Relaxed structures: P-3m1 AgScSe2(0001) on P63/mmc MoSe2(0001)

6 cells of AgScSe2(0001) on 8 of MoSe2(0001), with [01-10] along [11-20]; the film is strained by −1.6% and −1.6% in the plane and +1.6% along its normal. The learned potential PET-MAD placed the film on the substrate, for up to three pairs of terminations. DFT then relaxed up to 6 Å on each side of the interface, with the rest of the substrate held and the rest of the film rigid, and the same atoms of each slab alone.

The interface (24 Ag, 32 Mo, 24 Sc and 112 Se atoms), relaxed in r2SCAN+rVV10:
192
Lattice="6.6199 0 0 0 11.466 0 0 0 64.8" pbc="T T F"
Se 1.66 0.955 6.677
Se 4.97 0.955 6.677
Se 0.005 3.822 6.677
Se 3.315 3.822 6.677
Se 1.66 6.688 6.677
Se 4.97 6.688 6.677
Se 0.005 9.555 6.677
Se 3.315 9.555 6.677
Mo 0.003 1.91 8.332
Mo 3.313 1.91 8.332
Mo 1.658 4.777 8.332
Mo 4.968 4.777 8.332
Mo 0.003 7.643 8.332
Mo 3.313 7.643 8.332
Mo 1.658 10.51 8.332
Mo 4.968 10.51 8.332
Se 1.657 0.954 9.981
Se 4.967 0.954 9.981
Se 0.002 3.82 9.981
Se 3.312 3.82 9.981
Se 1.657 6.687 9.981
Se 4.967 6.687 9.981
Se 0.002 9.553 9.981
Se 3.312 9.553 9.981
Se 0 1.911 13.266
Se 3.31 1.911 13.266
Se 1.655 4.777 13.266
Se 4.965 4.777 13.266
Se 0 7.644 13.266
Se 3.31 7.644 13.266
Se 1.655 10.51 13.266
Se 4.965 10.51 13.266
Mo 1.655 0.956 14.925
Mo 4.965 0.956 14.925
Mo 0 3.822 14.925
Mo 3.31 3.822 14.925
Mo 1.655 6.688 14.925
Mo 4.965 6.688 14.925
Mo 0 9.555 14.925
Mo 3.31 9.555 14.925
Se 0 1.911 16.584
Se 3.31 1.911 16.584
Se 1.655 4.777 16.584
Se 4.965 4.777 16.584
Se 0 7.644 16.584
Se 3.31 7.644 16.584
Se 1.655 10.51 16.584
Se 4.965 10.51 16.584
Se 1.655 0.956 19.829
Se 4.965 0.956 19.829
Se 0 3.822 19.829
Se 3.31 3.822 19.829
Se 1.655 6.688 19.829
Se 4.965 6.688 19.829
Se 0 9.555 19.829
Se 3.31 9.555 19.829
Mo 0 1.911 21.488
Mo 3.31 1.911 21.488
Mo 1.655 4.777 21.488
Mo 4.965 4.777 21.488
Mo 0 7.644 21.488
Mo 3.31 7.644 21.488
Mo 1.655 10.51 21.488
Mo 4.965 10.51 21.488
Se 1.655 0.956 23.147
Se 4.965 0.956 23.147
Se 0 3.822 23.147
Se 3.31 3.822 23.147
Se 1.655 6.688 23.147
Se 4.965 6.688 23.147
Se 0 9.555 23.147
Se 3.31 9.555 23.147
Se 0.001 1.869 26.42
Se 3.302 1.883 26.409
Se 1.66 4.746 26.422
Se 4.966 4.741 26.427
Se 0.002 7.614 26.43
Se 3.299 7.606 26.419
Se 1.662 10.474 26.411
Se 4.956 10.473 26.421
Mo 1.665 0.91 28.076
Mo 4.944 0.923 28.065
Mo 0.015 3.785 28.073
Mo 3.303 3.78 28.085
Mo 1.66 6.648 28.091
Mo 4.952 6.663 28.074
Mo 0.007 9.541 28.072
Mo 3.301 9.511 28.083
Se 3.305 1.873 29.746
Se 6.615 1.854 29.719
Se 4.978 4.742 29.716
Se 6.606 7.631 29.72
Se 1.657 10.479 29.749
Se 4.963 10.482 29.738
Se 1.653 4.734 29.757
Se 3.309 7.606 29.751
Ag 5.897 0.694 32.086
Ag 5.863 8.297 32.13
Ag 5.856 4.57 32.151
Se 3.675 0.703 33.551
Se 0.417 2.634 33.594
Se 3.652 4.52 33.614
Se 0.432 6.413 33.638
Se 3.673 8.329 33.575
Se 0.415 10.242 33.564
Sc 2.628 2.604 35.113
Sc 2.637 6.424 35.139
Sc 2.638 10.257 35.084
Sc 5.872 0.698 35.15
Sc 5.869 4.513 35.197
Sc 5.872 8.343 35.177
Se 1.493 0.686 36.654
Se 4.797 2.591 36.732
Se 1.499 4.51 36.699
Se 4.804 6.436 36.748
Se 1.5 8.355 36.668
Se 4.796 10.258 36.715
Ag 5.905 0.693 38.473
Ag 2.595 2.604 38.473
Ag 5.905 4.515 38.473
Ag 2.595 6.426 38.473
Ag 5.905 8.337 38.473
Ag 2.595 10.248 38.473
Se 3.698 0.693 40.258
Se 0.388 2.604 40.258
Se 3.698 4.515 40.258
Se 0.388 6.426 40.258
Se 3.698 8.337 40.258
Se 0.388 10.248 40.258
Sc 5.905 0.693 41.82
Sc 2.595 2.604 41.82
Sc 5.905 4.515 41.82
Sc 2.595 6.426 41.82
Sc 5.905 8.337 41.82
Sc 2.595 10.248 41.82
Se 1.491 0.693 43.382
Se 4.801 2.604 43.382
Se 1.491 4.515 43.382
Se 4.801 6.426 43.382
Se 1.491 8.337 43.382
Se 4.801 10.248 43.382
Ag 5.905 0.693 45.167
Ag 2.595 2.604 45.167
Ag 5.905 4.515 45.167
Ag 2.595 6.426 45.167
Ag 5.905 8.337 45.167
Ag 2.595 10.248 45.167
Se 3.698 0.693 46.953
Se 0.388 2.604 46.953
Se 3.698 4.515 46.953
Se 0.388 6.426 46.953
Se 3.698 8.337 46.953
Se 0.388 10.248 46.953
Sc 5.905 0.693 48.515
Sc 2.595 2.604 48.515
Sc 5.905 4.515 48.515
Sc 2.595 6.426 48.515
Sc 5.905 8.337 48.515
Sc 2.595 10.248 48.515
Se 1.491 0.693 50.076
Se 4.801 2.604 50.076
Se 1.491 4.515 50.076
Se 4.801 6.426 50.076
Se 1.491 8.337 50.076
Se 4.801 10.248 50.076
Ag 5.905 0.693 51.862
Ag 2.595 2.604 51.862
Ag 5.905 4.515 51.862
Ag 2.595 6.426 51.862
Ag 5.905 8.337 51.862
Ag 2.595 10.248 51.862
Se 3.695 0.694 53.62
Se 3.695 4.516 53.62
Se 3.695 8.338 53.62
Se 0.385 2.605 53.681
Se 0.385 6.427 53.681
Se 0.385 10.249 53.681
Sc 5.854 0.697 55.224
Sc 2.633 2.606 55.161
Sc 5.854 4.519 55.224
Sc 2.633 6.428 55.161
Sc 5.854 8.341 55.224
Sc 2.633 10.25 55.161
Se 1.438 0.699 56.76
Se 4.854 2.607 56.763
Se 1.438 4.521 56.76
Se 4.854 6.429 56.763
Se 1.438 8.342 56.76
Se 4.854 10.251 56.763
Ag 2.628 2.616 58.118
Ag 2.628 6.438 58.118
Ag 2.628 10.26 58.118

The strained slab of P-3m1 AgScSe2(0001) alone (24 Ag, 24 Sc and 48 Se atoms), relaxed in r2SCAN+rVV10:
96
Lattice="6.6199 0 0 0 11.466 0 0 0 40.32" pbc="T T F"
Ag 5.859 0.687 7.201
Ag 5.86 4.511 7.201
Ag 5.859 8.334 7.201
Se 3.651 0.688 8.571
Se 0.435 2.599 8.568
Se 3.651 4.51 8.571
Se 0.435 6.422 8.569
Se 3.652 8.332 8.571
Se 0.436 10.243 8.569
Sc 2.633 2.599 10.098
Sc 2.633 6.421 10.098
Sc 2.633 10.243 10.099
Sc 5.87 0.688 10.171
Sc 5.87 4.51 10.171
Sc 5.87 8.332 10.172
Se 1.494 0.688 11.658
Se 4.799 2.599 11.716
Se 1.494 4.51 11.658
Se 4.799 6.421 11.716
Se 1.494 8.332 11.658
Se 4.799 10.243 11.717
Ag 5.9 0.688 13.466
Ag 2.59 2.598 13.466
Ag 5.9 4.51 13.466
Ag 2.59 6.42 13.466
Ag 5.9 8.332 13.466
Ag 2.59 10.242 13.466
Se 3.693 0.688 15.251
Se 0.383 2.598 15.251
Se 3.693 4.51 15.251
Se 0.383 6.42 15.251
Se 3.693 8.332 15.251
Se 0.383 10.242 15.251
Sc 5.9 0.688 16.813
Sc 2.59 2.598 16.813
Sc 5.9 4.51 16.813
Sc 2.59 6.42 16.813
Sc 5.9 8.332 16.813
Sc 2.59 10.242 16.813
Se 1.486 0.687 18.375
Se 4.796 2.598 18.375
Se 1.486 4.51 18.375
Se 4.796 6.42 18.375
Se 1.486 8.332 18.375
Se 4.796 10.242 18.375
Ag 5.9 0.688 20.16
Ag 2.59 2.598 20.16
Ag 5.9 4.51 20.16
Ag 2.59 6.42 20.16
Ag 5.9 8.332 20.16
Ag 2.59 10.242 20.16
Se 3.693 0.688 21.945
Se 0.383 2.598 21.945
Se 3.693 4.51 21.945
Se 0.383 6.42 21.945
Se 3.693 8.332 21.945
Se 0.383 10.242 21.945
Sc 5.9 0.688 23.507
Sc 2.59 2.598 23.507
Sc 5.9 4.51 23.507
Sc 2.59 6.42 23.507
Sc 5.9 8.332 23.507
Sc 2.59 10.242 23.507
Se 1.486 0.687 25.069
Se 4.796 2.598 25.069
Se 1.486 4.51 25.069
Se 4.796 6.42 25.069
Se 1.486 8.332 25.069
Se 4.796 10.242 25.069
Ag 5.9 0.688 26.854
Ag 2.59 2.598 26.854
Ag 5.9 4.51 26.854
Ag 2.59 6.42 26.854
Ag 5.9 8.332 26.854
Ag 2.59 10.242 26.854
Se 3.69 0.689 28.612
Se 3.69 4.511 28.612
Se 3.69 8.333 28.612
Se 0.38 2.6 28.673
Se 0.38 6.422 28.673
Se 0.38 10.244 28.673
Sc 5.849 0.692 30.216
Sc 2.628 2.6 30.154
Sc 5.849 4.514 30.216
Sc 2.628 6.423 30.154
Sc 5.849 8.336 30.216
Sc 2.628 10.245 30.154
Se 1.433 0.693 31.753
Se 4.849 2.601 31.756
Se 1.433 4.515 31.753
Se 4.849 6.423 31.756
Se 1.433 8.337 31.753
Se 4.849 10.245 31.756
Ag 2.623 2.61 33.11
Ag 2.623 6.432 33.11
Ag 2.623 10.254 33.11
